Relaxed structures from a DFT study of interstitial Cu at the threading mixed (a+c) dislocation in GaN (P63mc)

They can include metastable forms and reference structures, such as a clean host or a free molecule. Learned potentials proposed many of the starting structures, and made any amorphous part.

The defect in the dipole's cell (CuGa336N336, charge -2, net moment 1 μB), relaxed in r2SCAN:
673
Lattice="19.2073 -19.3712 2.4399 18.9034 19.3712 -3.2153 0 0 10.3674" pbc="T T T"
N 21.724 9.212 -1.758
N 16.968 12.007 -1.816
N 23.356 11.988 -1.77
N 20.192 11.981 -1.722
N 15.554 14.888 -1.694
Ga 13.675 10.192 -1.552
N 18.788 14.766 -1.599
N 21.96 14.756 -1.601
Ga 28.05 7.441 -1.498
Ga 26.462 10.155 -1.358
N 20.665 17.535 -1.387
N 17.503 17.584 -1.364
Ga 16.899 10.126 -1.25
Ga 15.352 12.991 -1.254
Ga 24.921 7.417 -1.193
Ga 23.312 10.151 -1.161
Ga 24.955 12.909 -1.165
Ga 26.627 4.708 -1.129
Ga 18.551 7.351 -1.127
Ga 21.764 7.384 -1.074
Ga 20.126 10.128 -1.124
Ga 18.596 12.898 -1.078
Ga 21.795 12.901 -1.057
Ga 20.339 4.611 -0.909
Ga 23.512 4.646 -0.941
Ga 17.226 15.704 -0.919
Ga 20.406 15.67 -0.891
Ga 28.59 2.071 -0.812
Ga 25.439 1.919 -0.72
Ga 19.124 18.454 -0.656
Ga 35.342 0.961 -0.58
Ga 32.199 1.226 -0.587
Ga 19.131 1.824 -0.624
Ga 22.287 1.866 -0.646
Ga 30.293 -0.555 -0.508
Ga 27.279 -0.78 -0.406
N 32.575 4.773 -0.354
N 7.073 4.639 -0.284
Ga 12.853 0.55 -0.131
Ga 34.17 3.764 -0.09
N 10.336 4.582 -0.13
N 8.855 7.396 -0.078
Ga 9.887 0.843 0.028
Ga 6.743 0.911 0.049
Ga 3.581 0.916 0.076
N 10.52 10.206 0.078
N 12.116 7.335 0.207
Ga 16.774 -3.801 0.314
Ga 5.447 3.694 0.27
Ga 8.653 3.668 0.325
N 29.567 4.79 0.274
N 13.681 4.43 0.369
Ga 7.211 6.47 0.444
N 27.991 7.463 0.441
N 13.752 10.164 0.42
Ga 11.916 3.591 0.535
Ga 10.43 6.421 0.623
N 15.342 7.279 0.592
N 26.419 10.176 0.586
Ga 31.194 -6.282 0.694
N 12.207 -4.776 0.737
Ga 31.198 4.058 0.732
N 16.941 10.115 0.715
N 15.437 12.981 0.719
Ga 15.393 -6.59 0.839
N 26.601 4.688 0.813
N 18.577 7.326 0.836
N 24.902 7.413 0.753
N 20.136 10.127 0.833
N 23.295 10.16 0.789
N 24.915 12.94 0.784
N 10.651 -7.444 0.896
N 17.148 4.5 0.941
Ga 29.616 6.593 0.894
N 21.77 7.371 0.88
Ga 12.089 9.216 0.851
N 18.617 12.912 0.883
N 21.78 12.922 0.897
N 23.525 4.624 1.01
Ga 13.672 6.294 1.004
N 17.309 15.739 1.042
Ga 13.846 -9.277 1.083
N 33.577 -1.592 1.103
N 28.643 2.007 1.139
N 20.372 4.579 1.05
Ga 28.029 9.265 1.072
Ga 13.738 12.036 1.078
N 20.409 15.708 1.064
Ga 13.846 -4.042 1.191
N 25.47 1.89 1.238
Ga 15.292 9.164 1.198
N 7.564 -7.395 1.251
Ga 12.283 -6.585 1.345
N 9.237 -4.674 1.279
N 32.238 1.336 1.347
N 19.164 1.776 1.335
N 22.32 1.834 1.31
Ga 26.511 6.526 1.319
N 19.103 18.502 1.297
N 30.296 -0.527 1.415
N 35.387 1.061 1.375
N 16.016 1.623 1.363
Ga 28.204 3.833 1.403
Ga 16.958 6.394 1.414
Ga 18.525 9.191 1.425
Ga 24.892 9.241 1.355
Ga 16.97 11.966 1.393
Ga 10.7 -9.246 1.511
N 6.182 -4.616 1.515
Cu 30.996 -3.729 1.538
N 27.294 -0.793 1.537
Ga 23.377 6.476 1.525
Ga 21.731 9.217 1.473
Ga 20.188 11.963 1.504
Ga 23.363 11.982 1.464
Ga 33.297 -3.446 1.606
N 11.202 -1.99 1.565
N 21.053 -0.967 1.642
N 24.197 -0.919 1.586
Ga 15.629 3.5 1.612
Ga 20.196 6.445 1.558
Ga 18.818 14.735 1.632
Ga 21.961 14.738 1.632
Ga 15.706 14.78 1.585
N 8.068 -1.856 1.694
N 14.751 -1.38 1.701
N 17.888 -1.066 1.718
Ga 18.817 3.65 1.75
Ga 25.135 3.739 1.673
Ga 9.176 -6.51 1.793
N 29.074 -3.403 1.765
N 4.918 -1.837 1.783
Ga 35.205 -0.814 1.826
N 12.834 0.57 1.8
Ga 21.999 3.696 1.764
N 34.147 3.862 1.844
Ga 20.651 17.512 1.844
Ga 10.841 -3.826 1.858
N 22.966 -3.713 1.903
N 26.112 -3.668 1.9
Ga 32.118 -0.62 1.925
Ga 17.5 17.541 1.86
N 19.84 -3.756 2.003
N 3.609 0.94 2.03
N 6.765 0.936 2.002
N 9.898 0.877 1.979
Ga 23.953 0.951 2.017
Ga 27.125 1.063 1.956
Ga 30.356 1.441 2.013
N 23.07 -14.729 2.132
N 24.791 -6.469 2.121
Ga 7.784 -3.713 2.149
Ga 17.667 0.822 2.109
Ga 20.795 0.908 2.067
N 19.904 -14.727 2.211
N 24.823 -11.974 2.243
N 23.259 -9.236 2.242
N 21.604 -6.497 2.166
N 28.047 -6.392 2.244
Ga 33.853 2.006 2.162
N 5.47 3.716 2.227
N 21.627 -11.988 2.272
N 26.479 -9.203 2.288
N 16.754 -3.889 2.251
Ga 4.66 -3.695 2.28
Ga 22.684 -1.842 2.349
Ga 25.837 -1.787 2.304
Ga 28.956 -1.611 2.254
Ga 14.656 0.576 2.254
N 8.679 3.698 2.286
N 16.784 -14.669 2.41
N 18.473 -11.979 2.444
N 20.086 -9.257 2.355
N 18.463 -6.547 2.367
Ga 19.535 -1.889 2.427
Ga 12.871 -1.386 2.403
Ga 9.712 -1.002 2.389
N 7.229 6.486 2.404
Ga 16.38 -2.041 2.532
Ga 3.374 -0.925 2.52
Ga 6.538 -0.932 2.466
N 11.942 3.595 2.489
N 31.075 3.766 2.549
Ga 19.62 -18.456 2.567
N 16.935 -9.266 2.625
Ga 24.596 -4.593 2.61
N 10.464 6.435 2.59
Ga 21.482 -15.688 2.743
N 31.406 -6.337 2.722
Ga 21.452 -4.631 2.664
Ga 27.835 -4.484 2.663
Ga 11.564 1.708 2.703
Ga 5.225 1.85 2.725
Ga 8.393 1.82 2.725
N 15.338 -11.945 2.768
Ga 23.225 -7.38 2.813
Ga 26.44 -7.323 2.84
N 15.337 -6.57 2.777
Ga 2.063 1.846 2.762
N 29.551 6.535 2.832
N 12.128 9.204 2.826
Ga 18.342 -15.684 2.865
Ga 23.224 -12.911 2.853
Ga 21.693 -10.16 2.931
Ga 24.873 -10.127 2.891
Ga 20.078 -7.419 2.94
Ga 18.368 -4.691 2.85
Ga 7.1 4.615 2.938
Ga 32.68 4.681 2.893
Ga 20.064 -12.926 2.953
Ga 28.086 -10.107 3.013
N 13.789 -9.248 3.023
N 13.726 -3.789 3.014
N 13.742 6.31 2.982
N 27.98 9.237 3.013
Ga 18.55 -10.173 3.123
Ga 29.718 -7.253 3.104
Ga 10.357 4.538 3.085
Ga 8.852 7.382 3.137
N 13.773 12.048 3.056
Ga 16.94 -12.898 3.196
N 12.211 -11.903 3.214
Ga 16.964 -7.449 3.237
N 15.33 9.168 3.172
N 12.218 -6.534 3.285
Ga 15.312 -4.731 3.333
N 28.108 3.735 3.343
N 26.457 6.481 3.263
N 24.865 9.225 3.301
Ga 10.492 10.193 3.285
N 16.991 6.375 3.381
Ga 12.086 7.306 3.416
N 18.546 9.188 3.387
N 21.728 9.209 3.427
N 16.996 11.982 3.362
N 23.36 11.986 3.414
Ga 15.415 -10.153 3.459
N 10.644 -9.214 3.452
Ga 31.799 -4.379 3.538
N 15.559 3.512 3.549
Ga 29.706 4.737 3.522
N 20.192 6.422 3.515
N 23.348 6.444 3.476
N 20.201 11.976 3.462
N 15.601 14.81 3.537
Ga 13.836 -12.815 3.614
N 33.541 -3.434 3.557
N 25.077 3.679 3.62
Ga 13.766 4.428 3.624
Ga 13.696 10.159 3.638
N 18.795 14.76 3.595
N 21.963 14.754 3.586
Ga 13.842 -7.453 3.68
N 9.117 -6.47 3.736
N 18.781 3.616 3.708
N 21.956 3.652 3.718
Ga 28.05 7.441 3.685
N 10.745 -3.744 3.793
N 35.209 -0.762 3.778
Ga 15.305 7.289 3.805
Ga 26.462 10.155 3.826
N 20.663 17.531 3.8
N 17.495 17.564 3.821
Ga 12.272 -10.117 3.883
N 32.146 -0.591 3.859
N 27.088 0.978 3.916
Ga 16.913 10.108 3.936
Ga 15.382 12.921 3.945
Ga 12.358 -4.733 3.983
N 20.749 0.857 4.02
N 23.903 0.896 3.973
N 30.305 1.326 3.954
Ga 24.923 7.416 3.991
Ga 23.314 10.15 4.023
Ga 24.957 12.909 4.02
Ga 10.719 -7.424 4.141
N 7.722 -3.664 4.094
N 17.621 0.782 4.057
N 33.861 2.087 4.114
Ga 26.63 4.706 4.056
Ga 18.556 7.344 4.058
Ga 21.767 7.381 4.11
Ga 20.131 10.124 4.061
Ga 18.605 12.889 4.107
Ga 21.799 12.899 4.128
N 4.622 -3.654 4.231
N 28.987 -1.768 4.224
N 14.623 0.547 4.186
Ga 17.096 4.551 4.157
Ga 23.517 4.642 4.244
N 22.648 -1.894 4.303
N 25.819 -1.845 4.262
Ga 33.592 -1.679 4.35
N 12.822 -1.321 4.338
N 9.654 -0.954 4.347
Ga 20.344 4.608 4.276
Ga 17.225 15.688 4.291
Ga 20.406 15.667 4.299
N 19.492 -1.945 4.381
N 6.484 -0.885 4.421
Ga 28.606 2.066 4.375
N 19.651 -18.417 4.522
Ga 7.593 -7.395 4.492
Ga 9.272 -4.697 4.524
N 16.382 -2.12 4.482
N 3.335 -0.881 4.474
Ga 22.299 1.861 4.538
Ga 25.458 1.906 4.468
Ga 19.114 18.447 4.527
N 21.416 -4.673 4.615
N 24.605 -4.629 4.567
N 27.912 -4.552 4.65
Ga 35.379 0.996 4.612
Ga 32.22 1.24 4.593
Ga 15.988 1.722 4.584
Ga 19.138 1.82 4.561
N 21.5 -15.663 4.696
Ga 30.349 -0.559 4.659
N 11.501 1.784 4.661
N 2.021 1.889 4.715
N 5.182 1.889 4.679
N 8.351 1.865 4.681
N 18.354 -15.635 4.813
N 23.231 -12.895 4.807
N 24.873 -10.127 4.848
N 23.203 -7.395 4.768
N 26.434 -7.349 4.805
N 18.297 -4.75 4.794
Ga 6.184 -4.63 4.753
Ga 11.156 -2.072 4.799
Ga 24.207 -0.893 4.816
Ga 27.359 -0.823 4.776
N 32.576 4.778 4.831
N 20.057 -12.904 4.901
N 21.676 -10.157 4.882
N 20.032 -7.439 4.887
Ga 8.044 -1.886 4.921
Ga 14.73 -1.285 4.94
Ga 17.874 -0.996 4.941
Ga 21.045 -0.929 4.869
N 7.075 4.638 4.899
N 28.105 -10.114 4.978
Ga 4.898 -1.857 5.013
N 16.912 -12.868 5.137
N 18.514 -10.17 5.067
N 29.727 -7.295 5.076
Ga 22.985 -3.681 5.13
Ga 26.19 -3.636 5.106
Ga 12.856 0.549 5.053
Ga 34.176 3.777 5.094
N 10.338 4.581 5.054
N 8.853 7.39 5.102
N 16.895 -7.48 5.18
Ga 19.844 -3.713 5.236
Ga 9.891 0.843 5.212
Ga 6.747 0.911 5.233
Ga 18.117 -17.495 5.284
Ga 24.792 -6.437 5.348
N 15.195 -4.821 5.27
Ga 29.507 -3.583 5.314
Ga 3.59 0.918 5.26
N 10.513 10.188 5.253
Ga 19.962 -14.756 5.446
Ga 23.111 -14.753 5.361
N 15.359 -10.168 5.4
Ga 21.613 -6.467 5.398
N 31.419 -4.408 5.412
N 12.116 7.332 5.389
Ga 21.663 -11.994 5.505
Ga 24.839 -11.979 5.468
Ga 23.272 -9.219 5.472
Ga 26.471 -9.192 5.509
Ga 28.027 -6.394 5.457
Ga 16.783 -3.801 5.497
Ga 5.45 3.694 5.453
Ga 8.655 3.667 5.508
N 29.563 4.789 5.46
N 13.77 -12.847 5.553
Ga 20.116 -9.244 5.592
N 13.766 -7.488 5.62
Ga 18.489 -6.515 5.607
N 13.688 4.428 5.557
Ga 7.21 6.466 5.627
N 27.989 7.464 5.625
N 13.732 10.174 5.612
Ga 16.862 -14.714 5.65
Ga 18.528 -11.993 5.683
Ga 11.919 3.589 5.719
N 12.208 -10.144 5.822
Ga 10.429 6.418 5.807
N 15.339 7.284 5.778
N 26.417 10.177 5.771
Ga 16.985 -9.272 5.867
Ga 31.312 -6.339 5.891
N 12.21 -4.776 5.92
Ga 31.197 4.064 5.915
N 24.902 7.413 5.937
N 16.933 10.122 5.901
N 15.391 12.959 5.909
Ga 15.406 -11.978 6.01
Ga 15.396 -6.59 6.022
N 26.604 4.683 5.998
N 18.576 7.33 6.021
Ga 12.081 9.21 6.039
N 20.13 10.132 6.018
N 23.292 10.162 5.973
N 24.91 12.941 5.968
N 10.652 -7.444 6.08
N 17.148 4.503 6.126
Ga 29.614 6.594 6.079
N 21.77 7.373 6.064
N 18.593 12.914 6.066
N 21.769 12.924 6.081
N 20.373 4.58 6.235
N 23.529 4.621 6.194
Ga 13.672 6.295 6.188
N 17.16 15.724 6.241
Ga 13.847 -9.276 6.267
N 33.534 -1.655 6.297
N 28.65 1.996 6.327
Ga 28.027 9.265 6.256
Ga 13.693 12.055 6.273
N 20.355 15.703 6.252
N 7.565 -7.395 6.435
Ga 13.849 -4.041 6.373
N 25.484 1.876 6.424
Ga 15.282 9.175 6.384
Ga 12.278 -11.941 6.458
Ga 12.284 -6.585 6.529
N 9.239 -4.674 6.463
Ga 33.212 -3.556 6.517
N 32.243 1.317 6.535
N 16.017 1.625 6.546
N 19.166 1.777 6.519
N 22.326 1.832 6.494
Ga 26.511 6.524 6.503
Ga 24.89 9.242 6.538
N 19.064 18.491 6.48
N 30.315 -0.563 6.59
N 35.378 1.027 6.57
Ga 28.204 3.824 6.589
Ga 16.956 6.398 6.598
Ga 18.518 9.196 6.61
Ga 16.945 11.979 6.586
Ga 23.355 11.986 6.648
Ga 10.701 -9.246 6.695
N 6.184 -4.616 6.7
N 11.203 -1.99 6.749
N 27.341 -0.848 6.721
Ga 20.195 6.447 6.742
Ga 23.377 6.475 6.708
Ga 21.727 9.22 6.657
Ga 20.173 11.972 6.688
Ga 15.447 14.801 6.691
N 21.061 -0.967 6.825
N 24.215 -0.924 6.77
Ga 15.625 3.503 6.791
Ga 18.732 14.74 6.812
Ga 21.929 14.741 6.814
N 8.069 -1.857 6.878
N 14.753 -1.378 6.885
N 17.893 -1.065 6.902
Ga 18.817 3.651 6.933
Ga 22 3.695 6.947
Ga 25.139 3.731 6.855
Ga 9.177 -6.51 6.977
Ga 10.843 -3.826 7.042
N 4.918 -1.838 6.968
Ga 35.179 -0.859 7.016
N 12.835 0.569 6.983
N 34.148 3.855 7.028
Ga 17.449 17.532 7.046
Ga 20.624 17.51 7.025
N 22.99 -3.713 7.082
N 26.166 -3.674 7.056
Ga 32.125 -0.614 7.115
Ga 27.14 1.03 7.13
N 18.083 -17.44 7.239
N 19.85 -3.755 7.185
N 3.608 0.938 7.215
N 6.765 0.935 7.187
N 9.899 0.877 7.162
Ga 20.797 0.908 7.249
Ga 23.957 0.948 7.2
Ga 30.352 1.42 7.195
N 23.073 -14.728 7.315
N 21.608 -6.495 7.349
N 24.797 -6.47 7.306
Ga 7.785 -3.713 7.334
N 29.416 -3.571 7.257
Ga 17.668 0.824 7.292
Ga 33.852 1.999 7.346
N 19.912 -14.719 7.395
N 24.822 -11.976 7.425
N 23.259 -9.234 7.425
N 28.038 -6.439 7.417
N 16.759 -3.888 7.434
Ga 29.004 -1.671 7.431
Ga 14.656 0.577 7.437
N 5.468 3.713 7.41
N 21.629 -11.985 7.455
N 20.087 -9.254 7.538
N 26.474 -9.212 7.47
N 18.465 -6.545 7.55
Ga 4.66 -3.696 7.467
Ga 22.691 -1.843 7.529
Ga 25.849 -1.797 7.487
N 8.679 3.696 7.47
N 16.791 -14.661 7.594
N 18.476 -11.975 7.627
Ga 19.539 -1.888 7.609
Ga 12.872 -1.387 7.586
Ga 9.712 -1.003 7.573
N 7.224 6.478 7.587
Ga 16.382 -2.039 7.715
Ga 3.372 -0.927 7.705
Ga 6.537 -0.932 7.65
N 11.943 3.595 7.673
N 31.076 3.762 7.73
Ga 19.637 -18.448 7.751
N 16.936 -9.264 7.809
N 31.344 -6.362 7.839
Ga 21.463 -4.629 7.845
Ga 24.617 -4.592 7.785
Ga 27.813 -4.537 7.815
N 10.462 6.433 7.774
Ga 21.486 -15.685 7.927
Ga 11.564 1.707 7.887
Ga 2.059 1.842 7.946
Ga 5.223 1.847 7.909
Ga 8.393 1.819 7.908
Ga 23.224 -12.911 8.037
N 15.339 -11.942 7.952
Ga 23.225 -7.378 7.998
Ga 26.428 -7.339 8.035
N 15.338 -6.569 7.96
Ga 18.373 -4.689 8.033
N 29.552 6.533 8.016
N 12.116 9.206 8.012
Ga 18.352 -15.671 8.052
Ga 20.067 -12.921 8.137
Ga 21.693 -10.158 8.115
Ga 24.869 -10.132 8.075
Ga 20.08 -7.416 8.124
Ga 7.098 4.61 8.123
Ga 32.68 4.677 8.077
Ga 28.079 -10.12 8.195
N 13.789 -9.247 8.206
N 13.726 -3.787 8.197
N 13.74 6.314 8.165
N 27.979 9.236 8.197
N 13.7 12.112 8.243
Ga 18.551 -10.169 8.307
Ga 29.671 -7.291 8.288
Ga 10.357 4.537 8.269
Ga 8.845 7.372 8.322
Ga 16.942 -12.892 8.38
N 12.209 -11.902 8.398
Ga 16.965 -7.447 8.421
Ga 31.247 -4.47 8.418
N 26.456 6.483 8.447
N 15.313 9.189 8.354
N 12.218 -6.533 8.469
Ga 15.313 -4.729 8.515
N 33.084 -3.581 8.486
N 28.105 3.738 8.526
N 24.863 9.227 8.485
Ga 10.466 10.177 8.473
Ga 15.415 -10.15 8.643
N 10.643 -9.213 8.636
N 16.985 6.383 8.564
Ga 12.084 7.309 8.601
N 18.535 9.198 8.571
N 15.554 3.516 8.729
Ga 29.707 4.735 8.704
N 20.187 6.427 8.699
N 23.345 6.447 8.659
Ga 13.836 -12.811 8.798
N 25.071 3.685 8.801
Ga 13.762 4.431 8.806
Ga 13.842 -7.451 8.864
N 9.114 -6.469 8.921
N 18.776 3.62 8.89
N 21.95 3.655 8.901
N 10.742 -3.743 8.977
N 35.115 -0.834 8.961
Ga 15.298 7.301 8.986
Ga 12.271 -10.116 9.066
N 32.084 -0.613 9.052
N 27.059 0.993 9.088
N 30.283 1.319 9.132
Ga 12.357 -4.731 9.167
N 17.615 0.784 9.24
N 20.74 0.86 9.202
N 23.887 0.901 9.155
Ga 10.717 -7.423 9.325
N 7.714 -3.664 9.279
N 33.84 2.071 9.293
Ga 17.09 4.556 9.338
N 4.602 -3.655 9.417
N 25.766 -1.844 9.442
N 28.88 -1.697 9.367
N 14.619 0.549 9.37
N 22.62 -1.894 9.483
Ga 33.459 -1.782 9.511
N 12.819 -1.32 9.521
N 9.65 -0.954 9.531
N 19.478 -1.945 9.563
N 6.476 -0.886 9.605
N 19.649 -18.424 9.707
Ga 7.589 -7.393 9.676
Ga 9.267 -4.696 9.707
N 24.511 -4.642 9.738
N 27.606 -4.62 9.739
N 16.376 -2.12 9.665
N 3.317 -0.884 9.658
N 21.38 -4.679 9.794
Ga 15.984 1.726 9.766
N 11.497 1.784 9.844
N 21.498 -15.667 9.88
Ga 6.172 -4.629 9.936
N 2.009 1.884 9.899
N 5.176 1.888 9.863
N 8.348 1.865 9.864
N 18.351 -15.647 10
N 23.227 -12.9 9.991
N 24.862 -10.138 10.032
N 23.184 -7.406 9.951
N 26.4 -7.372 9.997
N 18.282 -4.753 9.976
Ga 11.153 -2.071 9.983
Ga 24.171 -0.886 10
N 20.054 -12.91 10.086
N 21.669 -10.163 10.065
N 20.023 -7.444 10.071
Ga 8.038 -1.886 10.105
Ga 14.725 -1.284 10.124
Ga 17.865 -0.995 10.124
Ga 21.027 -0.925 10.053
N 28.087 -10.136 10.159
N 30.669 -4.571 10.17
Ga 29.059 -3.49 10.237
Ga 4.886 -1.857 10.196
N 16.91 -12.872 10.321
N 18.51 -10.174 10.251
N 29.655 -7.35 10.256
Ga 22.932 -3.681 10.316
Ga 26.051 -3.642 10.31
N 16.89 -7.482 10.363
Ga 19.823 -3.713 10.421
Ga 18.11 -17.51 10.47
Ga 23.108 -14.757 10.546
Ga 24.768 -6.442 10.529
N 15.189 -4.822 10.453
Ga 19.959 -14.761 10.631
N 15.357 -10.17 10.584
Ga 21.601 -6.47 10.581
Ga 27.982 -6.381 10.637
N 13.769 -12.849 10.737
Ga 21.659 -11.998 10.689
Ga 24.835 -11.985 10.652
Ga 23.265 -9.226 10.655
Ga 26.46 -9.205 10.693
Ga 16.861 -14.718 10.834
Ga 20.112 -9.247 10.776
N 13.764 -7.489 10.803
Ga 18.483 -6.516 10.791
Ga 18.526 -11.996 10.867
N 12.207 -10.146 11.005
Ga 16.983 -9.274 11.051
Ga 15.405 -11.98 11.194
Ga 12.278 -11.942 11.641
N 18.056 -17.465 12.421
